Relaxed point defects in SnGe2Si (I-42d)

Each is one defect in a periodic cell, named by the atoms that it adds and removes. Nearby atoms may have rearranged, and its site needn't be the most stable one. Unless it was free, the lattice is the bulk crystal's, which may come from another functional.

One interstitial Ni atom (Ge48NiSi24Sn24, charge +1, atomic moments summing to 0.7 μB), loosely relaxed in r2SCAN:
97
Lattice="-8.7551 -8.7551 -5.7875 8.7551 -8.7551 -5.7875 5.8368 -5.8368 11.5749" pbc="T T T"
Ge 1.658 -16.038 -10.13
Sn -0.013 -14.589 -8.699
Ge 1.451 -18.777 -7.241
Ge -4.371 -12.939 -7.239
Ge 1.433 -12.94 -7.25
Sn -2.916 -14.591 -5.785
Sn 2.856 -14.625 -5.805
Si -5.807 -11.655 -5.785
Si -0.009 -11.678 -5.788
Si 5.848 -11.654 -5.767
Sn 2.916 -8.754 -5.787
Ni 6.529 -13.808 -5.055
Ge 1.249 -10.203 -4.357
Ge -1.272 -7.294 -4.35
Ge 4.559 -18.981 -4.343
Ge 1.229 -16.074 -4.334
Ge -1.27 -13.131 -4.339
Ge 4.416 -13.126 -4.32
Ge -4.56 -10.204 -4.331
Ge 7.104 -10.192 -4.335
Ge 4.575 -7.297 -4.349
Sn 2.908 -17.515 -2.903
Si -0.01 -14.591 -2.889
Si 5.87 -14.568 -2.885
Sn -2.923 -11.683 -2.887
Sn 8.746 -11.677 -2.899
Si -5.843 -8.753 -2.892
Si -0.025 -8.763 -2.902
Si 5.842 -8.737 -2.888
Sn -2.94 -5.851 -2.915
Sn 2.925 -5.837 -2.899
Sn 2.879 -11.607 -2.833
Ge 4.358 -15.851 -1.473
Ge -1.466 -10.031 -1.455
Ge 1.477 -7.538 -1.477
Ge -1.486 -4.193 -1.473
Ge 4.377 -21.69 -1.449
Ge -1.464 -15.857 -1.436
Ge 1.441 -13.329 -1.442
Ge 7.311 -13.324 -1.423
Ge 4.409 -10 -1.427
Ge -4.39 -7.492 -1.448
Ge 7.296 -7.483 -1.448
Sn 5.842 -23.331 0.004
Sn 0.006 -17.507 0.004
Sn 5.84 -17.496 -0.022
Si 2.915 -14.582 -0.004
Si 8.766 -14.592 0.021
Sn -0.014 -11.67 0.012
Sn 5.842 -11.677 0.017
Sn 11.661 -11.681 0.001
Si -2.941 -8.783 -0.019
Si 2.932 -8.757 0.016
Si 8.74 -8.767 -0.005
Sn 0.121 -5.838 -0.006
Ge 4.18 -18.963 1.424
Ge 1.656 -16.049 1.445
Ge 7.485 -16.049 1.445
Ge 4.181 -13.134 1.443
Ge 1.66 -10.22 1.443
Ge -1.695 -7.339 1.445
Ge -1.658 -13.135 1.459
Ge 10.019 -13.133 1.462
Ge 7.488 -10.217 1.452
Ge 4.186 -7.29 1.453
Ge 1.7 -4.346 1.468
Si 2.925 -17.511 2.887
Si 8.741 -17.526 2.891
Sn 0.003 -14.589 2.896
Sn 5.836 -14.592 2.896
Sn 11.671 -14.604 2.912
Si -2.922 -11.668 2.897
Si 2.923 -11.677 2.898
Si 8.75 -11.674 2.902
Sn 5.839 -8.755 2.899
Sn 0.041 -8.727 2.89
Si 2.94 -5.831 2.912
Ge 10.191 -16.268 4.341
Ge 4.374 -16.247 4.335
Ge 1.46 -12.935 4.336
Ge 7.29 -12.934 4.344
Ge -1.458 -10.39 4.318
Ge 4.376 -10.408 4.338
Ge 10.208 -10.41 4.34
Ge 1.477 -7.082 4.357
Ge 4.384 -4.574 4.362
Sn 2.918 -14.59 5.782
Si -0.002 -11.668 5.774
Si 5.833 -11.669 5.793
Si 11.669 -11.671 5.781
Sn 2.927 -8.76 5.802
Si 5.839 -5.843 5.811
Ge 1.251 -10.213 7.222
Ge 7.106 -10.22 7.234
Ge 4.572 -7.31 7.264
Si 5.878 -8.76 8.709
Ge 7.308 -7.481 10.149

One interstitial Ni atom (Ge48NiSi24Sn24, charge +2), loosely relaxed in r2SCAN:
97
Lattice="-8.7551 -8.7551 -5.7875 8.7551 -8.7551 -5.7875 5.8368 -5.8368 11.5749" pbc="T T T"
Ge 1.663 -16.037 -10.13
Sn -0.009 -14.594 -8.7
Ge 1.455 -18.773 -7.24
Ge -4.367 -12.945 -7.239
Ge 1.426 -12.942 -7.247
Sn 2.851 -14.64 -5.808
Si -0.008 -11.681 -5.785
Si 5.864 -11.651 -5.766
Si -5.797 -11.647 -5.79
Sn 2.91 -8.752 -5.783
Ni 6.535 -13.811 -5.048
Ge 1.246 -10.201 -4.36
Ge 4.559 -18.986 -4.343
Ge 1.22 -16.082 -4.33
Ge -1.274 -13.134 -4.338
Ge 4.409 -13.136 -4.335
Ge -4.557 -10.204 -4.328
Ge 7.114 -10.186 -4.333
Ge -1.272 -7.297 -4.349
Ge 4.577 -7.303 -4.345
Sn 2.906 -17.52 -2.91
Si -0.008 -14.591 -2.886
Si 5.889 -14.57 -2.883
Sn -2.923 -11.686 -2.885
Sn 8.754 -11.673 -2.897
Si -5.84 -8.754 -2.894
Si -0.027 -8.766 -2.9
Si 5.842 -8.741 -2.884
Sn -2.942 -5.857 -2.921
Sn 2.927 -5.838 -2.895
Sn 2.884 -11.606 -2.841
Ge 4.381 -21.69 -1.451
Ge 4.345 -15.857 -1.475
Ge -1.465 -10.035 -1.456
Ge 1.473 -7.548 -1.471
Ge -1.502 -4.2 -1.467
Ge -1.466 -15.861 -1.429
Ge 1.439 -13.326 -1.446
Ge 7.32 -13.319 -1.419
Ge 4.412 -10.005 -1.427
Ge -4.392 -7.497 -1.448
Ge 7.297 -7.487 -1.45
Sn 5.847 -23.326 0.004
Sn 0.011 -17.507 0.005
Sn 5.85 -17.498 -0.028
Si 2.914 -14.574 -0.004
Si 8.776 -14.596 0.025
Sn -0.012 -11.668 0.014
Sn 5.847 -11.679 0.019
Sn 11.66 -11.685 0
Si -2.945 -8.791 -0.024
Si 2.938 -8.762 0.018
Si 8.738 -8.771 -0.007
Sn 0.137 -5.835 0.004
Sn 5.843 -5.841 0.003
Ge 4.18 -18.969 1.42
Ge 1.655 -16.051 1.446
Ge 7.483 -16.047 1.445
Ge 4.183 -13.133 1.442
Ge 1.669 -10.228 1.444
Ge -1.71 -7.347 1.446
Ge -1.654 -13.135 1.459
Ge 10.018 -13.13 1.467
Ge 7.487 -10.216 1.455
Ge 4.188 -7.295 1.456
Ge 1.705 -4.337 1.469
Si 2.932 -17.514 2.884
Si 8.741 -17.535 2.894
Sn 0.005 -14.585 2.896
Sn 5.838 -14.595 2.897
Sn 11.671 -14.608 2.917
Si -2.921 -11.669 2.897
Si 2.928 -11.681 2.901
Si 8.747 -11.673 2.904
Sn 5.84 -8.757 2.904
Sn 0.058 -8.723 2.882
Si 2.945 -5.835 2.912
Ge 10.177 -16.266 4.345
Ge 4.374 -16.247 4.335
Ge 1.466 -12.939 4.335
Ge 7.287 -12.932 4.343
Ge -1.454 -10.391 4.312
Ge 4.376 -10.411 4.341
Ge 10.205 -10.416 4.342
Ge 1.482 -7.082 4.358
Ge 4.383 -4.576 4.365
Sn 2.92 -14.594 5.784
Si 0.005 -11.672 5.77
Si 5.831 -11.672 5.794
Si 11.668 -11.676 5.778
Sn 2.927 -8.768 5.806
Si 5.839 -5.844 5.818
Ge 1.246 -10.216 7.222
Ge 7.108 -10.231 7.234
Ge 4.565 -7.319 7.272
Si 5.892 -8.771 8.715
Ge 7.309 -7.48 10.15
